Relaxed point defects in BeSi2CN2 (Cmc21)

Each is one defect in a periodic cell, named by the atoms that it adds and removes. Nearby atoms may have rearranged, and its site needn't be the most stable one. Unless it was free, the lattice is the bulk crystal's, which may come from another functional.

V in place of one Be atom (Be15C16N32Si32V, charge -1, atomic moments summing to 3 μB), loosely relaxed in r2SCAN:
96
Lattice="4.4155 -7.6167 -4.8184 4.4155 7.6167 -4.8184 2.9437 0 9.6368" pbc="T T T"
N 7.387 -0.811 -7.88
Be 7.368 0.837 -7.279
N 6.169 -1.735 -5.581
C 5.906 3.372 -5.468
N 7.376 0.836 -5.438
Si 5.861 -3.306 -4.907
Be 7.415 -0.827 -4.87
Si 5.895 1.618 -4.845
Si 8.835 1.617 -4.846
N 4.42 -5.958 -3.076
C 2.939 -3.345 -3.063
C 5.894 -3.344 -3.061
N 2.946 1.657 -3.068
N 5.891 1.659 -3.064
N 8.83 1.651 -3.071
C 4.414 4.269 -3.066
C 7.366 4.268 -3.059
N 7.365 -0.822 -3.005
N 4.418 -0.8 -2.801
Si 4.415 -4.282 -2.51
Si 7.359 -4.291 -2.505
Be 10.306 0.83 -2.454
Si 2.94 3.323 -2.493
Si 5.889 3.329 -2.5
Si 2.938 -1.609 -2.397
Si 5.896 -1.608 -2.394
Si 8.832 -1.607 -2.428
Be 4.416 0.849 -2.406
Be 7.356 0.829 -2.449
Si 4.424 6.011 -2.432
C 4.417 -4.261 -0.666
C 7.362 -4.271 -0.667
N 8.826 -1.645 -0.653
C 2.938 3.334 -0.651
C 5.889 3.347 -0.66
C 8.835 3.327 -0.652
N 4.461 5.965 -0.661
N 5.886 -6.789 -0.61
N 2.927 -1.652 -0.625
N 5.915 -1.663 -0.618
N 1.476 0.814 -0.606
N 4.418 0.835 -0.586
N 7.356 0.811 -0.594
N 10.304 0.818 -0.618
Si 2.948 -3.316 -0.081
Si 5.894 -3.339 -0.097
Si 8.828 -3.323 -0.105
Be 10.318 -0.828 -0.05
Si 4.411 4.29 -0.099
Si 7.366 4.288 -0.098
Be 1.469 -0.834 -0.031
Be 4.404 -0.825 -0.043
Be 7.362 -0.837 -0.037
Si 2.944 1.61 -0.019
Si 5.887 1.613 -0.019
Si 8.833 1.605 -0.026
Be 5.887 6.78 -0.044
N 7.361 -5.969 1.738
C 5.887 -3.372 1.73
C 8.831 -3.361 1.725
N 5.882 1.661 1.744
N 8.843 1.656 1.741
C 4.415 4.271 1.745
C 7.363 4.265 1.748
N 1.471 -0.818 1.799
N 4.39 -0.812 1.764
N 2.938 1.656 1.752
N 5.888 6.791 1.806
N 7.361 -0.837 1.878
Si 4.419 -4.299 2.33
Si 7.362 -4.298 2.307
Si 5.832 -1.635 2.346
Si 8.888 -1.629 2.348
Si 5.887 3.329 2.319
Si 8.837 3.325 2.327
Si 2.936 -1.605 2.388
Be 1.469 0.837 2.366
Be 4.411 0.835 2.36
Be 7.364 0.87 2.361
Si 7.36 6.004 2.389
C 7.362 -4.292 4.134
N 5.606 -1.746 4.056
N 7.367 1.038 4.105
N 2.899 -1.653 4.159
N 4.405 0.83 4.196
C 5.872 3.368 4.156
N 7.358 5.96 4.159
Si 5.913 -3.316 4.73
Si 7.358 4.286 4.726
Si 7.362 -6.011 4.784
V 7.354 -0.954 4.763
Be 4.365 -0.83 4.77
Si 2.944 1.61 4.785
Si 5.887 1.609 4.79
N 4.41 -0.825 6.629
Be 4.421 0.828 7.184

V in place of one Be atom (Be15C16N32Si32V, charge -3, atomic moments summing to 2.9 μB), loosely relaxed in r2SCAN:
96
Lattice="4.4155 -7.6167 -4.8184 4.4155 7.6167 -4.8184 2.9437 0 9.6368" pbc="T T T"
N 7.393 -0.807 -7.911
Be 7.374 0.832 -7.289
N 6.168 -1.694 -5.654
N 7.395 0.836 -5.447
C 5.896 3.328 -5.447
Si 5.686 -3.181 -4.862
Be 7.378 -0.824 -4.884
Si 5.876 1.54 -4.828
Si 8.837 1.617 -4.838
V 4.427 -0.942 -4.694
N 4.422 -5.971 -3.082
N 2.939 1.669 -3.052
N 8.838 1.656 -3.063
C 4.408 4.267 -3.058
C 7.369 4.264 -3.053
C 2.934 -3.369 -3.023
C 5.894 -3.362 -3.026
N 7.381 -0.82 -3.004
N 5.89 1.663 -3.043
N 4.405 -0.76 -2.679
Si 4.415 -4.293 -2.496
Si 7.353 -4.298 -2.505
Be 10.309 0.824 -2.456
Si 2.921 3.339 -2.462
Si 5.889 3.333 -2.49
Si 2.941 -1.614 -2.412
Si 5.883 -1.601 -2.424
Si 8.834 -1.615 -2.431
Be 7.358 0.831 -2.44
Be 4.407 0.872 -2.37
Si 4.413 6.01 -2.433
C 4.419 -4.268 -0.653
C 7.367 -4.279 -0.671
N 8.836 -1.663 -0.663
C 5.891 3.367 -0.651
N 4.457 5.97 -0.662
N 5.883 -6.793 -0.613
N 2.908 -1.673 -0.621
N 5.924 -1.662 -0.63
N 1.482 0.794 -0.602
N 7.362 0.832 -0.607
N 10.299 0.8 -0.626
N 4.411 0.864 -0.568
C 2.891 3.375 -0.629
C 8.884 3.368 -0.637
Si 2.939 -3.336 -0.078
Si 5.899 -3.335 -0.107
Si 8.833 -3.343 -0.108
Be 4.396 -0.822 -0.064
Be 10.315 -0.838 -0.059
Si 4.383 4.293 -0.098
Si 7.398 4.29 -0.095
Be 5.889 6.77 -0.054
Be 1.476 -0.849 -0.029
Be 7.364 -0.832 -0.037
Si 2.927 1.643 -0.021
Si 5.889 1.629 -0.026
Si 8.849 1.637 -0.039
N 7.36 -5.982 1.722
C 5.897 -3.371 1.714
C 8.822 -3.362 1.711
N 4.384 -0.807 1.732
N 8.847 1.646 1.73
N 5.88 1.661 1.734
C 4.416 4.264 1.749
N 1.469 -0.825 1.8
N 7.363 -0.827 1.774
N 2.933 1.649 1.752
C 7.366 4.254 1.756
N 5.891 6.782 1.8
Si 7.362 -4.308 2.304
Si 5.851 -1.62 2.314
Si 8.872 -1.617 2.315
Be 4.407 0.83 2.346
Be 7.366 0.852 2.341
Si 5.889 3.321 2.323
Si 8.84 3.304 2.341
Si 4.437 -4.284 2.353
Si 2.945 -1.606 2.384
Be 1.463 0.832 2.363
Si 7.36 5.992 2.39
N 5.618 -1.697 3.986
C 7.362 -4.358 4.101
N 7.357 1.01 4.059
N 2.905 -1.649 4.155
N 4.391 0.827 4.179
C 5.874 3.337 4.16
N 7.357 5.938 4.16
Be 4.403 -0.83 4.749
Si 7.356 4.259 4.734
Si 7.362 -6.022 4.771
Si 6.091 -3.188 4.778
Si 2.946 1.605 4.776
Si 5.896 1.551 4.801
N 4.397 -0.832 6.629
Be 4.422 0.819 7.184

V in place of one Be atom (Be15C16N32Si32V, charge -2, atomic moments summing to 3.4 μB), loosely relaxed in r2SCAN:
96
Lattice="4.4155 -7.6167 -4.8184 4.4155 7.6167 -4.8184 2.9437 0 9.6368" pbc="T T T"
N 7.385 -0.809 -7.89
Be 7.37 0.836 -7.285
N 6.13 -1.733 -5.619
N 7.393 0.832 -5.453
C 5.903 3.333 -5.456
Si 5.849 -3.279 -4.905
Be 7.367 -0.826 -4.872
Si 8.835 1.617 -4.85
Si 5.878 1.54 -4.832
V 4.422 -0.877 -4.691
N 4.421 -5.952 -3.082
C 2.934 -3.346 -3.056
C 5.895 -3.341 -3.059
N 2.943 1.665 -3.054
N 8.834 1.655 -3.074
C 4.413 4.27 -3.064
C 7.367 4.268 -3.058
N 7.38 -0.819 -3.003
N 5.891 1.666 -3.046
N 4.409 -0.772 -2.676
Si 4.415 -4.275 -2.508
Si 7.357 -4.29 -2.505
Be 10.308 0.828 -2.46
Si 2.934 3.332 -2.49
Si 5.89 3.333 -2.496
Si 2.933 -1.6 -2.4
Si 5.893 -1.593 -2.409
Si 8.837 -1.61 -2.428
Be 7.356 0.83 -2.448
Be 4.412 0.865 -2.377
Si 4.416 6.011 -2.432
C 4.417 -4.259 -0.665
C 7.364 -4.275 -0.672
N 8.838 -1.656 -0.658
C 8.845 3.338 -0.655
C 5.89 3.358 -0.656
N 4.45 5.967 -0.661
N 5.886 -6.791 -0.612
N 2.906 -1.665 -0.616
N 5.927 -1.667 -0.624
N 1.474 0.816 -0.604
N 7.358 0.821 -0.605
N 10.307 0.819 -0.626
N 4.415 0.851 -0.566
C 2.928 3.346 -0.647
Si 2.937 -3.33 -0.08
Si 5.898 -3.336 -0.104
Si 8.835 -3.336 -0.109
Be 4.404 -0.828 -0.055
Be 10.319 -0.835 -0.053
Si 4.406 4.295 -0.097
Si 7.373 4.291 -0.095
Be 5.888 6.776 -0.051
Be 1.465 -0.842 -0.027
Be 7.364 -0.838 -0.035
Si 2.939 1.62 -0.017
Si 5.888 1.622 -0.023
Si 8.837 1.612 -0.037
N 7.361 -5.97 1.735
C 5.891 -3.373 1.72
C 8.826 -3.362 1.716
N 5.879 1.662 1.734
N 8.85 1.654 1.725
C 4.418 4.268 1.747
N 1.469 -0.818 1.802
N 4.394 -0.812 1.755
N 7.363 -0.831 1.793
N 2.932 1.656 1.752
C 7.364 4.259 1.753
N 5.891 6.787 1.802
Si 4.424 -4.293 2.327
Si 7.362 -4.295 2.302
Si 5.856 -1.626 2.332
Si 8.866 -1.622 2.33
Be 7.364 0.859 2.335
Si 5.888 3.319 2.326
Si 8.838 3.313 2.337
Si 2.943 -1.605 2.387
Be 1.467 0.838 2.366
Be 4.41 0.832 2.355
Si 7.357 5.998 2.393
N 5.651 -1.739 4.023
N 7.358 1.03 4.042
C 7.361 -4.284 4.132
N 2.91 -1.652 4.159
N 4.39 0.824 4.184
C 5.873 3.338 4.163
N 7.355 5.944 4.163
Si 5.924 -3.288 4.733
Si 7.358 4.262 4.727
Si 7.362 -6.003 4.781
Be 4.413 -0.832 4.766
Si 5.897 1.548 4.799
Si 2.946 1.607 4.78
N 4.396 -0.825 6.635
Be 4.421 0.826 7.184

V in place of one Be atom (Be15C16N32Si32V, atomic moments summing to 2.4 μB), loosely relaxed in r2SCAN:
96
Lattice="4.4155 -7.6167 -4.8184 4.4155 7.6167 -4.8184 2.9437 0 9.6368" pbc="T T T"
N 7.38 -0.816 -7.867
Be 7.362 0.835 -7.275
N 6.115 -1.753 -5.561
C 5.904 3.391 -5.477
N 7.359 0.83 -5.426
Si 5.892 -3.348 -4.906
Be 7.422 -0.836 -4.863
Si 8.834 1.61 -4.842
Si 5.911 1.67 -4.838
N 4.417 -5.961 -3.072
C 5.891 -3.35 -3.063
C 2.945 -3.347 -3.067
N 8.828 1.646 -3.07
N 2.946 1.659 -3.071
N 5.891 1.663 -3.066
C 4.416 4.271 -3.067
C 7.365 4.269 -3.06
N 7.36 -0.824 -3.014
N 4.42 -0.809 -2.861
Si 4.415 -4.291 -2.503
Si 7.362 -4.296 -2.506
Be 10.304 0.83 -2.451
Si 2.946 3.324 -2.495
Si 5.889 3.332 -2.496
Si 2.934 -1.614 -2.399
Si 5.901 -1.618 -2.396
Si 8.832 -1.605 -2.431
Be 7.357 0.829 -2.448
Be 4.419 0.852 -2.412
Si 4.426 6.013 -2.435
C 4.414 -4.267 -0.663
C 7.362 -4.274 -0.67
N 8.821 -1.642 -0.653
C 2.954 3.321 -0.657
C 5.889 3.347 -0.659
C 8.821 3.317 -0.657
N 4.447 5.963 -0.663
N 5.887 -6.792 -0.609
N 5.906 -1.666 -0.625
N 2.937 -1.647 -0.635
N 1.476 0.819 -0.609
N 4.422 0.825 -0.594
N 7.353 0.807 -0.594
N 10.303 0.82 -0.614
Si 2.954 -3.31 -0.081
Si 5.892 -3.346 -0.097
Si 8.821 -3.316 -0.105
Be 10.314 -0.825 -0.05
Si 4.415 4.289 -0.096
Si 7.362 4.287 -0.096
Be 1.469 -0.828 -0.034
Be 4.41 -0.827 -0.042
Be 7.359 -0.834 -0.046
Si 2.949 1.599 -0.019
Si 5.887 1.61 -0.019
Si 8.829 1.597 -0.023
Be 5.887 6.782 -0.043
N 7.361 -5.97 1.744
C 5.885 -3.376 1.732
C 8.832 -3.366 1.727
N 5.885 1.662 1.749
N 8.837 1.656 1.749
C 4.414 4.273 1.746
C 7.362 4.27 1.747
N 1.472 -0.818 1.797
N 4.398 -0.817 1.774
N 2.944 1.65 1.753
N 5.887 6.793 1.803
N 7.36 -0.833 1.895
Si 4.414 -4.305 2.324
Si 7.361 -4.3 2.309
Si 5.838 -1.644 2.342
Si 8.883 -1.639 2.342
Si 5.887 3.335 2.311
Si 8.834 3.33 2.318
Si 2.936 -1.605 2.385
Be 1.471 0.835 2.368
Be 4.416 0.834 2.365
Be 7.361 0.876 2.36
Si 7.359 6.01 2.386
C 7.362 -4.281 4.144
N 5.664 -1.756 4.076
C 5.875 3.392 4.149
N 2.913 -1.654 4.158
N 4.419 0.828 4.209
N 7.361 1.033 4.154
N 7.36 5.973 4.156
Si 5.885 -3.351 4.729
V 7.362 -0.91 4.714
Si 7.359 4.307 4.726
Si 7.361 -6.015 4.79
Be 4.355 -0.837 4.773
Si 2.943 1.607 4.791
Si 5.867 1.67 4.794
N 4.417 -0.824 6.62
Be 4.418 0.83 7.187

V in place of one Be atom (Be33C34N68Si68V, charge +1, atomic moments summing to 1.8 μB), loosely relaxed in r2SCAN:
204
Lattice="-4.4155 7.6167 -9.6368 -4.4155 -7.6167 -9.6368 -10.3028 7.6167 4.8184" pbc="T T T"
Be -10.304 0.831 -16.902
N -10.302 0.822 -15.06
N -7.361 0.822 -15.063
C -11.773 3.346 -15.115
C -8.831 3.348 -15.115
N -16.183 5.976 -15.112
Be -7.368 -0.831 -14.506
Si -11.773 1.607 -14.476
Si -8.832 1.607 -14.476
Si -13.244 4.289 -14.548
Si -10.304 4.28 -14.535
Be -17.66 6.787 -14.494
C -5.891 -3.37 -12.723
N -10.31 -0.823 -12.654
N -7.377 -0.821 -12.669
N -11.775 1.65 -12.704
N -8.83 1.652 -12.703
N -5.891 1.66 -12.708
C -13.245 4.268 -12.707
C -10.304 4.262 -12.7
C -7.363 4.269 -12.701
N -17.66 6.796 -12.648
N -14.717 6.794 -12.647
N -11.778 6.792 -12.647
Si -8.847 -1.611 -12.071
Si -5.93 -1.639 -12.124
Be -10.304 0.83 -12.087
Be -7.362 0.834 -12.093
Si -14.717 3.326 -12.144
Si -11.776 3.32 -12.14
Si -8.832 3.323 -12.135
Si -5.89 3.335 -12.143
Si -16.189 6.011 -12.065
Si -13.247 6.006 -12.066
Si -10.305 6.005 -12.068
Si -7.362 6.012 -12.067
Be -17.661 8.448 -12.084
Be -14.715 8.446 -12.085
N -6.034 -1.736 -10.351
C -7.384 -4.299 -10.303
N -8.855 -1.658 -10.296
C -14.719 3.341 -10.305
C -11.773 3.342 -10.301
C -8.831 3.349 -10.295
C -5.897 3.387 -10.301
N -16.188 5.961 -10.288
N -13.249 5.958 -10.288
N -10.304 5.958 -10.297
N -7.366 5.976 -10.295
N -13.248 0.819 -10.243
N -10.305 0.82 -10.243
N -7.358 0.827 -10.24
N -14.718 8.434 -10.232
N -11.777 8.437 -10.244
Si -5.921 -3.39 -9.728
Si -8.843 -3.332 -9.731
Be -10.315 -0.833 -9.677
Be -7.426 -0.832 -9.667
Si -11.776 1.603 -9.661
Si -8.841 1.611 -9.656
Si -5.925 1.677 -9.653
Si -16.191 4.281 -9.744
Si -13.246 4.278 -9.744
Si -10.305 4.289 -9.731
Si -7.37 4.312 -9.728
Be -14.718 6.782 -9.684
Be -11.767 6.784 -9.689
Be -8.837 6.784 -9.677
Be -5.889 6.787 -9.675
Si -16.193 9.225 -9.663
Si -13.244 9.227 -9.663
Si -10.308 9.223 -9.658
N -4.415 -5.962 -7.887
C -8.83 -3.35 -7.89
C -5.888 -3.349 -7.89
N -14.719 1.649 -7.887
N -11.771 1.645 -7.888
N -8.829 1.654 -7.884
N -5.887 1.664 -7.886
C -13.243 4.246 -7.904
C -10.301 4.266 -7.889
C -7.36 4.273 -7.888
C -4.415 4.275 -7.889
N -11.757 6.796 -7.851
N -13.243 9.278 -7.889
N -10.305 9.271 -7.884
N -7.361 9.267 -7.884
C -14.719 11.889 -7.889
N -10.302 -0.823 -7.834
N -7.361 -0.825 -7.832
N -14.718 6.787 -7.762
N -8.826 6.796 -7.834
N -5.886 6.797 -7.832
N -4.415 -0.816 -7.719
Si -7.364 -4.298 -7.317
Si -4.416 -4.296 -7.316
Be -13.245 0.828 -7.269
Be -10.299 0.827 -7.267
Be -7.362 0.834 -7.263
Si -14.718 3.317 -7.329
Si -11.765 3.311 -7.328
Si -8.828 3.326 -7.32
Si -5.887 3.339 -7.315
Si -13.204 5.978 -7.305
Si -10.288 6.005 -7.253
Be -8.833 8.448 -7.266
Be -14.718 8.494 -7.304
Be -11.773 8.452 -7.275
Si -10.304 10.943 -7.321
Si -13.243 10.955 -7.328
Si -11.774 -1.605 -7.25
Si -8.838 -1.612 -7.246
Si -5.913 -1.622 -7.209
Be -4.416 0.862 -7.23
Si -7.356 6.011 -7.247
Si -4.415 6.013 -7.249
N -8.829 -1.657 -5.474
N -5.897 -1.663 -5.454
N -2.934 -1.661 -5.453
C -14.718 3.345 -5.483
C -11.75 3.318 -5.485
C -8.823 3.344 -5.48
C -5.886 3.349 -5.477
C -2.947 3.346 -5.481
N -13.099 5.881 -5.532
N -10.278 5.959 -5.478
N -7.354 5.964 -5.475
N -4.416 5.963 -5.477
N -14.717 8.601 -5.471
C -13.236 11.005 -5.485
C -10.302 10.968 -5.479
N -14.718 13.592 -5.476
N -13.243 0.821 -5.423
N -10.293 0.813 -5.423
N -7.356 0.819 -5.423
N -4.417 0.827 -5.414
N -11.775 8.444 -5.423
N -8.828 8.438 -5.424
Si -2.943 -3.335 -4.9
Be -10.296 -0.832 -4.857
Si -13.212 4.227 -4.909
Si -10.29 4.285 -4.913
Si -7.356 4.293 -4.911
Si -4.416 4.292 -4.912
V -14.718 6.759 -4.908
Be -8.819 6.784 -4.857
Be -5.887 6.785 -4.859
Si -14.718 11.928 -4.91
Si -11.762 11.928 -4.911
Be -7.365 -0.832 -4.846
Be -4.417 -0.832 -4.846
Si -14.718 1.597 -4.84
Si -11.763 1.589 -4.838
Si -8.826 1.605 -4.838
Si -5.89 1.61 -4.833
Si -2.942 1.607 -4.838
Be -11.708 6.786 -4.85
Si -10.293 9.23 -4.84
Si -13.207 9.295 -4.835
N -2.947 1.646 -3.067
N -11.773 1.65 -3.065
N -8.831 1.653 -3.065
N -5.891 1.653 -3.063
C -13.246 4.268 -3.071
C -10.304 4.267 -3.072
C -7.361 4.268 -3.07
C -4.418 4.266 -3.07
N -13.246 9.28 -3.068
N -10.303 9.271 -3.069
C -11.772 11.891 -3.07
N -4.419 -0.824 -3.014
N -1.472 -0.821 -3.011
N -11.773 6.792 -3.013
N -8.831 6.794 -3.015
Si -11.769 3.32 -2.5
Si -8.831 3.325 -2.503
Si -5.892 3.325 -2.503
Si -2.953 3.313 -2.509
Si -13.246 10.955 -2.5
Be -7.361 0.83 -2.448
Be -4.422 0.827 -2.447
Be -1.473 0.829 -2.448
Si -13.22 5.995 -2.39
Si -10.295 6.005 -2.427
Si -7.362 6.006 -2.43
Be -8.83 8.447 -2.449
Be -11.77 8.451 -2.446
C -11.775 3.347 -0.66
C -8.834 3.348 -0.662
C -5.895 3.345 -0.663
N -10.303 5.962 -0.656
N -7.365 5.962 -0.657
N -4.426 0.813 -0.605
N -1.474 0.822 -0.605
N -11.776 8.435 -0.606
Si -10.304 4.291 -0.093
Si -7.363 4.291 -0.095
Si -2.955 1.589 -0.02
Be -11.768 6.784 -0.028
Be -8.831 6.783 -0.039
Si -10.303 9.22 -0.025
C -7.356 4.273 1.746
N -8.83 6.794 1.804
Si -10.302 6.013 2.388

V in place of one Be atom (Be33C34N68Si68V, charge +2, atomic moments summing to 0.9 μB), loosely relaxed in r2SCAN:
204
Lattice="-4.4155 7.6167 -9.6368 -4.4155 -7.6167 -9.6368 -10.3028 7.6167 4.8184" pbc="T T T"
Be -10.304 0.829 -16.904
N -10.301 0.822 -15.064
N -7.36 0.822 -15.066
C -11.774 3.345 -15.119
C -8.831 3.346 -15.117
N -16.185 5.972 -15.117
Be -7.368 -0.831 -14.517
Si -11.77 1.605 -14.478
Si -8.832 1.604 -14.479
Si -13.243 4.29 -14.549
Si -10.304 4.279 -14.542
Be -17.659 6.784 -14.498
C -5.889 -3.368 -12.723
N -10.305 -0.822 -12.654
N -7.371 -0.819 -12.665
N -11.773 1.652 -12.707
N -8.825 1.653 -12.705
N -5.884 1.656 -12.709
C -13.244 4.268 -12.709
C -10.302 4.266 -12.707
C -7.362 4.269 -12.708
N -17.66 6.796 -12.653
N -14.717 6.795 -12.652
N -11.777 6.793 -12.654
Si -5.918 -1.633 -12.157
Si -8.843 -1.611 -12.076
Be -10.303 0.832 -12.09
Be -7.363 0.838 -12.099
Si -14.716 3.327 -12.146
Si -11.773 3.322 -12.144
Si -8.832 3.325 -12.14
Si -5.889 3.336 -12.149
Si -16.189 6.013 -12.073
Si -13.246 6.007 -12.074
Si -10.304 6.007 -12.073
Si -7.361 6.012 -12.072
Be -17.66 8.446 -12.089
Be -14.714 8.446 -12.093
N -5.937 -1.73 -10.352
C -7.379 -4.293 -10.309
N -8.829 -1.656 -10.297
C -14.719 3.341 -10.307
C -11.771 3.342 -10.304
C -8.83 3.351 -10.299
C -5.893 3.378 -10.305
N -16.188 5.96 -10.294
N -13.25 5.959 -10.295
N -10.306 5.961 -10.3
N -7.364 5.973 -10.299
N -13.246 0.819 -10.248
N -10.304 0.819 -10.246
N -7.363 0.824 -10.236
N -14.719 8.436 -10.24
N -11.776 8.437 -10.247
Si -13.245 4.277 -9.753
Si -5.909 -3.414 -9.724
Si -8.84 -3.333 -9.732
Be -10.315 -0.832 -9.678
Si -11.777 1.603 -9.665
Si -8.85 1.618 -9.657
Si -16.189 4.28 -9.75
Si -10.305 4.291 -9.737
Si -7.371 4.311 -9.731
Be -14.718 6.784 -9.718
Be -11.767 6.785 -9.701
Be -8.837 6.784 -9.682
Be -5.89 6.784 -9.679
Si -16.195 9.226 -9.672
Si -13.243 9.229 -9.674
Si -10.306 9.223 -9.662
Be -7.45 -0.806 -9.649
Si -5.952 1.684 -9.636
N -4.414 -5.964 -7.89
C -8.83 -3.35 -7.892
C -5.887 -3.352 -7.893
N -14.718 1.645 -7.893
N -11.773 1.646 -7.892
N -8.829 1.655 -7.886
N -5.888 1.667 -7.878
C -13.245 4.248 -7.907
C -10.302 4.269 -7.893
C -7.362 4.275 -7.891
C -4.416 4.275 -7.891
N -13.25 9.273 -7.891
N -10.309 9.27 -7.887
N -7.361 9.267 -7.89
C -14.718 11.887 -7.892
N -10.304 -0.823 -7.838
N -7.367 -0.824 -7.841
N -4.415 -0.824 -7.791
N -14.718 6.796 -7.797
N -11.764 6.798 -7.847
N -8.83 6.797 -7.836
N -5.887 6.797 -7.836
Be -14.718 8.485 -7.372
Si -7.367 -4.302 -7.319
Si -4.415 -4.302 -7.314
Si -11.776 -1.606 -7.254
Be -13.243 0.825 -7.274
Be -10.302 0.828 -7.269
Be -7.372 0.838 -7.254
Si -14.718 3.309 -7.337
Si -11.764 3.312 -7.335
Si -8.83 3.328 -7.323
Si -5.891 3.348 -7.312
Si -13.216 5.983 -7.34
Si -10.291 6.006 -7.258
Si -4.416 6.015 -7.252
Be -8.834 8.448 -7.27
Be -11.771 8.456 -7.281
Si -10.304 10.942 -7.325
Si -13.243 10.953 -7.332
Si -8.847 -1.615 -7.246
Si -5.935 -1.631 -7.217
Be -4.417 0.897 -7.224
Si -7.357 6.014 -7.25
N -8.829 -1.656 -5.478
N -5.89 -1.66 -5.47
N -2.94 -1.66 -5.471
C -14.717 3.328 -5.49
C -11.754 3.325 -5.491
C -8.826 3.348 -5.483
C -2.948 3.348 -5.481
C -5.888 3.351 -5.477
N -13.195 5.887 -5.534
N -10.304 5.963 -5.479
N -7.359 5.964 -5.478
N -4.415 5.964 -5.479
C -13.239 10.995 -5.488
C -10.302 10.969 -5.483
N -14.718 13.587 -5.48
N -13.242 0.817 -5.427
N -10.295 0.816 -5.427
N -7.359 0.821 -5.428
N -4.417 0.825 -5.433
N -11.77 8.441 -5.418
N -8.827 8.438 -5.427
N -14.718 8.557 -5.415
Si -2.944 -3.336 -4.906
Be -10.298 -0.831 -4.861
Si -13.224 4.203 -4.906
Si -10.293 4.285 -4.914
Si -7.359 4.295 -4.911
Si -4.418 4.295 -4.912
V -14.717 6.781 -4.9
Be -8.817 6.787 -4.858
Be -5.888 6.785 -4.862
Si -14.718 11.928 -4.911
Si -11.762 11.927 -4.913
Be -7.369 -0.828 -4.849
Be -4.417 -0.828 -4.85
Si -14.718 1.582 -4.842
Si -11.765 1.587 -4.842
Si -8.83 1.609 -4.841
Si -5.893 1.613 -4.837
Si -2.94 1.608 -4.842
Be -11.682 6.812 -4.83
Si -10.282 9.235 -4.841
Si -13.181 9.301 -4.819
N -2.947 1.646 -3.073
N -11.773 1.651 -3.07
N -8.832 1.654 -3.069
N -5.889 1.653 -3.069
C -13.246 4.265 -3.075
C -10.303 4.267 -3.074
C -7.36 4.269 -3.072
C -4.418 4.268 -3.071
N -13.244 9.283 -3.061
N -10.303 9.271 -3.07
C -11.772 11.89 -3.073
N -4.418 -0.824 -3.024
N -1.472 -0.824 -3.019
N -11.766 6.793 -3.023
N -8.828 6.795 -3.019
Be -7.361 0.831 -2.454
Be -4.422 0.827 -2.453
Be -1.474 0.825 -2.454
Si -11.765 3.316 -2.503
Si -8.828 3.325 -2.506
Si -5.892 3.324 -2.505
Si -2.955 3.313 -2.515
Be -8.826 8.448 -2.451
Si -13.245 10.964 -2.497
Si -13.198 5.986 -2.399
Si -10.285 6.003 -2.428
Si -7.358 6.008 -2.433
Be -11.761 8.455 -2.439
C -11.775 3.348 -0.664
C -8.832 3.349 -0.665
C -5.891 3.345 -0.664
N -10.303 5.961 -0.66
N -7.359 5.961 -0.66
N -4.424 0.816 -0.61
N -1.475 0.818 -0.61
N -11.775 8.436 -0.612
Si -10.302 4.291 -0.096
Si -7.36 4.291 -0.098
Si -2.953 1.586 -0.024
Be -11.764 6.788 -0.031
Be -8.828 6.785 -0.042
Si -10.3 9.218 -0.029
C -7.356 4.27 1.743
N -8.831 6.792 1.8
Si -10.302 6.012 2.384
